Relaxed point defects in RbFe2P2 (I4/mmm)

Each is one defect in a periodic cell, named by the atoms that it adds and removes. Nearby atoms may have rearranged, and its site needn't be the most stable one. Unless it was free, the lattice is the bulk crystal's, which may come from another functional.

One interstitial Ni atom (Fe32NiP32Rb16), relaxed in r2SCAN with the lattice free:
81
Lattice="-7.7669 -7.7671 0.014 -3.7003 11.4675 -0.0083 0.2864 23.0405 -14.1922" pbc="T T T"
Rb -3.487 30.68 -14.153
Rb -7.46 19.108 -14.143
Rb -7.355 26.78 -14.148
Rb -3.615 22.946 -13.686
P -5.573 17.209 -11.91
P -9.357 20.993 -11.908
P -1.676 21.074 -11.866
P -9.316 24.836 -11.873
P -5.493 24.891 -11.871
P -1.637 24.93 -11.857
P -5.43 28.718 -11.881
P -5.536 21.03 -11.833
Fe -7.544 13.363 -10.599
Fe -3.687 13.373 -10.601
Fe -9.404 15.22 -10.588
Fe -5.616 15.314 -10.626
Fe -1.737 15.322 -10.608
Fe -7.46 17.159 -10.614
Fe -3.675 17.251 -10.631
Fe -9.407 19.106 -10.613
Fe -5.525 19.091 -10.607
Fe -1.726 19.179 -10.608
Fe -7.474 21.04 -10.606
Fe -3.585 21.036 -10.591
Fe -9.315 22.892 -10.63
Fe -5.531 22.983 -10.594
Fe -3.582 24.931 -10.605
Fe -3.486 28.718 -10.641
P -7.547 11.419 -9.367
P -3.68 15.32 -9.372
P -7.466 19.097 -9.365
P -3.583 22.989 -9.362
P -7.603 7.597 -9.324
P -3.729 11.474 -9.326
P -7.501 15.266 -9.331
P -3.625 19.134 -9.334
Rb -5.709 5.706 -7.094
Rb -5.638 9.502 -7.075
Rb -9.477 13.342 -7.077
Rb -5.59 13.395 -7.145
Rb -1.755 17.227 -7.136
Rb -5.515 21.038 -7.109
Rb -1.76 13.413 -7.042
Rb -5.572 17.224 -7.043
P -7.571 11.41 -5.033
P -7.51 15.374 -4.854
P -7.614 3.741 -4.771
P -7.607 7.543 -4.795
P -3.774 7.668 -4.777
P -3.611 11.472 -4.85
P -3.682 15.301 -4.803
P -3.674 19.141 -4.812
Fe -5.613 11.459 -3.828
Fe -7.521 13.372 -3.835
Fe -7.625 9.532 -3.682
Fe -9.452 11.356 -3.687
Fe -7.694 -2.027 -3.512
Fe -7.652 1.831 -3.503
Fe -9.506 3.702 -3.499
Fe -5.712 3.799 -3.507
Fe -1.884 3.786 -3.516
Fe -7.59 5.64 -3.497
Fe -3.813 5.776 -3.506
Fe -9.542 7.589 -3.52
Fe -5.683 7.629 -3.509
Fe -1.875 7.692 -3.503
Fe -3.715 9.57 -3.513
Fe -3.73 13.398 -3.524
P -2.04 1.777 -2.378
P -5.743 -1.928 -2.285
Ni -3.721 0.11 -2.263
P -5.609 1.759 -2.338
P -9.551 5.654 -2.263
P -1.862 5.731 -2.269
P -5.754 9.67 -2.342
P -9.569 1.817 -2.213
P -5.697 5.711 -2.22
Rb -3.811 3.745 -0.05
Rb -3.77 11.471 -0.058
Rb -7.669 -0.089 -0.035
Rb -7.603 7.611 -0.043
